Relaxed surfaces of PdPtCo2 (P4/mmm)

Miller indices refer to the conventional cell with roughly a = 3.8 Å, c = 3.7 Å. A slab's termination, or an adsorbate's site, needn't be the most stable one. Unless it was free, the lattice is the bulk crystal's, which may come from another functional.

A (111) slab (8 Co, 4 Pd and 4 Pt atoms, net moment 19.7 μB), relaxed in r2SCAN:
16
Lattice="5.3031 0 0 2.586 4.6298 0 0 0 20.7999" pbc="T T F"
Pd 5.313 3.118 7.035
Pt 1.282 0.753 7.216
Co 3.947 0.876 7.264
Co 2.69 3.018 7.264
Co 5.28 1.669 9.235
Co 4.032 3.796 9.235
Pt 6.669 3.914 9.306
Pd 2.619 1.537 9.426
Pd 0.229 0.135 11.374
Pt 4.068 2.387 11.494
Co 2.871 0.002 11.565
Co 1.402 2.505 11.565
Co 4.204 0.795 13.536
Co 2.744 3.283 13.536
Pt 1.566 0.919 13.584
Pd 5.424 3.183 13.765

A (111) slab with O added as an adsorbate (24 Co, 1 O, 12 Pd and 12 Pt atoms, net moment 60.4 μB), relaxed in r2SCAN with the first 24 atoms held:
49
Lattice="7.8891 4.6298 0 -0.1311 9.2597 0 0 0 20.7999" pbc="T T F"
Pd 0.01 3.118 5.785
Pd 5.313 3.118 5.785
Pd 2.596 7.748 5.785
Pt 1.282 0.753 5.966
Co 2.69 3.018 6.014
Pt 3.868 5.382 5.966
Co 1.23 5.506 6.014
Co 6.533 5.506 6.014
Co -0.027 7.648 6.014
Co 5.276 7.648 6.014
Pt 6.454 10.012 5.966
Co 3.816 10.136 6.014
Co -0.023 1.669 7.985
Co 4.032 3.796 7.985
Co 2.563 6.299 7.985
Co 1.315 8.426 7.985
Co 6.618 8.426 7.985
Co 5.149 10.929 7.985
Pt 1.366 3.914 8.056
Pt 6.669 3.914 8.056
Pt 3.952 8.544 8.056
Pd 2.619 1.537 8.176
Pd 5.205 6.167 8.176
Pd 7.791 10.796 8.176
Pd 0.208 0.13 10.117
Pd 2.801 4.748 10.117
Pt 1.362 7.024 10.238
Pd 5.372 9.377 10.169
Co 1.388 2.498 10.297
Co 0.131 4.635 10.296
Co 5.443 4.624 10.297
Pt 6.645 7.02 10.253
Co 3.984 7.118 10.305
Co 2.723 9.267 10.305
Pt 3.935 11.638 10.253
Co 6.566 11.743 10.296
Pt 1.507 0.932 12.316
Co 2.764 3.25 12.304
Co 1.493 5.432 12.274
Pt 4.134 5.491 12.316
Co 6.771 5.458 12.304
Co 0.036 7.915 12.274
Pt 6.81 10.221 12.323
Co 5.409 7.79 12.403
Co 4.005 10.183 12.403
Pd 0.158 3.214 12.504
Pd 2.651 7.78 12.523
Pd 5.338 12.46 12.504
O 4.304 8.75 13.5

A (111) slab with O added as an adsorbate (24 Co, 1 O, 12 Pd and 12 Pt atoms, net moment 60 μB), relaxed in r2SCAN with the first 24 atoms held:
49
Lattice="7.8891 4.6298 0 -0.1311 9.2597 0 0 0 20.7999" pbc="T T F"
Pd 0.01 3.118 5.785
Pd 5.313 3.118 5.785
Pd 2.596 7.748 5.785
Pt 1.282 0.753 5.966
Co 2.69 3.018 6.014
Pt 3.868 5.382 5.966
Co 1.23 5.506 6.014
Co 6.533 5.506 6.014
Co -0.027 7.648 6.014
Co 5.276 7.648 6.014
Pt 6.454 10.012 5.966
Co 3.816 10.136 6.014
Co -0.023 1.669 7.985
Co 4.032 3.796 7.985
Co 2.563 6.299 7.985
Co 1.315 8.426 7.985
Co 6.618 8.426 7.985
Co 5.149 10.929 7.985
Pt 1.366 3.914 8.056
Pt 6.669 3.914 8.056
Pt 3.952 8.544 8.056
Pd 2.619 1.537 8.176
Pd 5.205 6.167 8.176
Pd 7.791 10.796 8.176
Pd 2.802 4.759 10.116
Pd 0.087 9.385 10.116
Pd 5.397 9.392 10.15
Pt 1.358 7.021 10.228
Pt 6.652 7.024 10.24
Pt 3.942 11.642 10.24
Co 1.397 2.494 10.301
Co 0.133 4.64 10.311
Co 5.445 4.633 10.301
Co 3.994 7.13 10.317
Co 2.739 9.269 10.317
Co 6.571 11.743 10.311
Pt 1.517 0.899 12.325
Co 2.732 3.268 12.273
Co 1.469 5.441 12.29
Co 6.771 5.421 12.273
Pt 4.11 5.516 12.325
Co 0.032 7.889 12.29
Co 5.344 7.765 12.357
Co 3.951 10.139 12.357
Pt 6.825 10.23 12.395
Pd 0.143 3.172 12.499
Pd 5.425 3.208 12.499
Pd 2.671 7.792 12.491
O 5.2 9.276 13.416
